Relaxed structures: Sb(0001) on NbN(001) (rock salt structure)

The metal film is strained to fit the substrate, and the learned potential PET-MAD placed it. DFT then relaxed the substrate's upper half and the film's two nearest planes, with the rest of the film rigid.

The substrate's slab alone (48 N and 48 Nb atoms), relaxed in r2SCAN+rVV10:
96
Lattice="3.1134 3.1134 0 -18.6807 18.6807 0 0 0 29.8644" pbc="T T F"
N 1.54 1.564 5.5
N -1.573 4.677 5.5
N 1.54 4.677 5.5
N -4.687 7.791 5.5
N -1.573 7.791 5.5
N -7.8 10.904 5.5
N -4.687 10.904 5.5
N -10.914 14.018 5.5
N -7.8 14.018 5.5
N -14.027 17.131 5.5
N -10.914 17.131 5.5
N -14.027 20.244 5.5
Nb -0.018 3.12 5.794
Nb 3.095 3.12 5.794
Nb -3.132 6.233 5.794
Nb -0.018 6.233 5.794
Nb -6.245 9.346 5.794
Nb -3.132 9.346 5.794
Nb -9.358 12.46 5.794
Nb -6.245 12.46 5.794
Nb -12.472 15.573 5.794
Nb -9.358 15.573 5.794
Nb -15.585 18.687 5.794
Nb -12.472 18.687 5.794
N 0 0 7.846
Nb -1.557 1.557 7.847
Nb 1.557 1.557 7.847
N -3.113 3.114 7.846
N 0 3.114 7.846
Nb -4.67 4.67 7.847
Nb -1.557 4.67 7.847
N -6.227 6.227 7.846
N -3.113 6.227 7.846
Nb -7.784 7.784 7.847
Nb -4.67 7.784 7.847
N -9.34 9.34 7.846
N -6.227 9.34 7.846
Nb -10.897 10.897 7.847
Nb -7.784 10.897 7.847
N -12.454 12.454 7.846
N -9.34 12.454 7.846
Nb -14.011 14.011 7.847
Nb -10.897 14.011 7.847
N -15.567 15.567 7.846
N -12.454 15.567 7.846
Nb -17.124 17.124 7.847
Nb -14.01 17.124 7.847
N -15.567 18.681 7.846
N -1.365 1.562 10.036
N 1.554 1.748 10.036
N -1.756 4.677 10.035
N -1.567 7.599 10.037
N -4.712 7.948 10.037
N -4.642 10.739 10.036
N -10.709 10.897 10.035
N -7.79 11.084 10.035
N -11.101 14.014 10.036
N -10.907 16.938 10.035
N -14.051 17.29 10.038
N -13.976 20.085 10.037
Nb -0.006 3.308 10.129
Nb -0.001 6.045 10.136
Nb -6.08 6.206 10.131
Nb -3.305 6.235 10.139
Nb -9.167 9.336 10.147
Nb -6.386 9.366 10.14
Nb -9.352 12.645 10.13
Nb -9.344 15.38 10.132
Nb -15.42 15.548 10.136
Nb -12.644 15.575 10.141
Nb -18.504 18.681 10.141
Nb -15.72 18.711 10.136
Nb -4.694 4.695 12.106
Nb -1.537 4.656 12.105
Nb 1.515 4.697 12.105
Nb -7.792 7.827 12.109
Nb -4.676 7.751 12.105
Nb -7.757 10.863 12.11
Nb -10.873 13.993 12.102
Nb -7.819 14.03 12.104
Nb -14.014 17.093 12.105
Nb -10.923 17.145 12.104
Nb -17.126 17.165 12.107
Nb -17.104 20.216 12.104
N -0.005 0.03 12.399
N 0.016 3.111 12.389
N -3.122 6.21 12.403
N -0.03 6.239 12.402
N -6.202 9.34 12.418
N -3.143 9.344 12.402
N -9.346 9.364 12.409
N -9.322 12.445 12.389
N -12.463 15.544 12.402
N -9.367 15.573 12.395
N -15.545 18.687 12.409
N -12.476 18.684 12.406

The substrate's slab alone (48 N and 48 Nb atoms), relaxed in r2SCAN+rVV10:
96
Lattice="3.1134 3.1134 0 -18.6807 18.6807 0 0 0 29.8644" pbc="T T F"
N 1.54 1.564 5.5
N -1.573 4.677 5.5
N 1.54 4.677 5.5
N -4.687 7.791 5.5
N -1.573 7.791 5.5
N -7.8 10.904 5.5
N -4.687 10.904 5.5
N -10.914 14.018 5.5
N -7.8 14.018 5.5
N -14.027 17.131 5.5
N -10.914 17.131 5.5
N -14.027 20.244 5.5
Nb -0.018 3.12 5.794
Nb 3.095 3.12 5.794
Nb -3.132 6.233 5.794
Nb -0.018 6.233 5.794
Nb -6.245 9.346 5.794
Nb -3.132 9.346 5.794
Nb -9.358 12.46 5.794
Nb -6.245 12.46 5.794
Nb -12.472 15.573 5.794
Nb -9.358 15.573 5.794
Nb -15.585 18.687 5.794
Nb -12.472 18.687 5.794
N 0 0 7.846
Nb -1.557 1.557 7.847
Nb 1.557 1.557 7.847
N -3.113 3.114 7.846
N 0 3.114 7.846
Nb -4.67 4.67 7.847
Nb -1.557 4.67 7.847
N -6.227 6.227 7.846
N -3.113 6.227 7.846
Nb -7.784 7.784 7.847
Nb -4.67 7.784 7.847
N -9.34 9.34 7.846
N -6.227 9.34 7.846
Nb -10.897 10.897 7.847
Nb -7.784 10.897 7.847
N -12.454 12.454 7.846
N -9.34 12.454 7.846
Nb -14.011 14.011 7.847
Nb -10.897 14.011 7.847
N -15.567 15.567 7.846
N -12.454 15.567 7.846
Nb -17.124 17.124 7.847
Nb -14.01 17.124 7.847
N -15.567 18.681 7.846
N -1.565 1.574 10.055
N 1.548 1.575 10.055
N -4.679 4.688 10.055
N -1.565 4.688 10.055
N -7.792 7.801 10.055
N -4.679 7.801 10.055
N -10.906 10.915 10.055
N -7.792 10.915 10.055
N -14.019 14.028 10.055
N -10.906 14.028 10.055
N -17.133 17.142 10.055
N -14.019 17.142 10.055
Nb -0.011 0.015 10.202
Nb -3.124 3.129 10.202
Nb -0.011 3.129 10.202
Nb -6.238 6.242 10.202
Nb -3.124 6.242 10.202
Nb -9.351 9.356 10.202
Nb -6.238 9.356 10.202
Nb -12.464 12.469 10.202
Nb -9.351 12.469 10.202
Nb -15.578 15.582 10.202
Nb -12.464 15.582 10.202
Nb -15.578 18.696 10.202
Nb 1.547 1.547 12.167
Nb -1.567 4.661 12.167
Nb 1.547 4.661 12.167
Nb -4.68 7.774 12.167
Nb -1.567 7.774 12.167
Nb -7.794 10.887 12.167
Nb -4.68 10.887 12.167
Nb -10.907 14.001 12.167
Nb -7.794 14.001 12.167
Nb -14.021 17.114 12.167
Nb -10.907 17.114 12.167
Nb -14.021 20.228 12.167
N -0.009 3.107 12.482
N 3.105 3.107 12.482
N -3.122 6.221 12.482
N -0.009 6.22 12.482
N -6.235 9.334 12.482
N -3.122 9.334 12.482
N -9.349 12.447 12.482
N -6.236 12.447 12.482
N -12.463 15.561 12.482
N -9.349 15.561 12.482
N -15.576 18.674 12.482
N -12.462 18.674 12.482

The strained film alone (42 Sb atoms), relaxed in r2SCAN+rVV10:
42
Lattice="3.1134 3.1134 0 -18.6807 18.6807 0 0 0 29.8644" pbc="T T F"
Sb -1.942 2.199 14.658
Sb -3.277 6.202 14.658
Sb -4.611 10.205 14.658
Sb -9.059 11.094 14.658
Sb -10.393 15.097 14.658
Sb -14.841 15.987 14.658
Sb -16.175 19.99 14.658
Sb 0.562 2.905 16.153
Sb -0.772 6.908 16.153
Sb -5.22 7.797 16.153
Sb -6.555 11.8 16.153
Sb -11.002 12.69 16.153
Sb -12.337 16.693 16.153
Sb -16.785 17.582 16.153
Sb -0.181 0.436 18.449
Sb -1.515 4.439 18.449
Sb -2.85 8.442 18.449
Sb -7.298 9.332 18.449
Sb -8.632 13.335 18.449
Sb -13.08 14.224 18.449
Sb -14.414 18.227 18.449
Sb 1.005 5.181 19.959
Sb -3.443 6.07 19.959
Sb -4.777 10.073 19.959
Sb -9.225 10.963 19.959
Sb -10.559 14.966 19.959
Sb -15.007 15.855 19.959
Sb -16.341 19.858 19.959
Sb 0.412 2.808 22.23
Sb -0.922 6.811 22.23
Sb -5.37 7.701 22.23
Sb -6.705 11.704 22.23
Sb -11.152 12.594 22.23
Sb -12.487 16.597 22.23
Sb -16.935 17.486 22.23
Sb -0.181 0.436 23.74
Sb -1.515 4.439 23.74
Sb -2.85 8.442 23.74
Sb -7.298 9.332 23.74
Sb -8.632 13.335 23.74
Sb -13.08 14.224 23.74
Sb -14.414 18.227 23.74
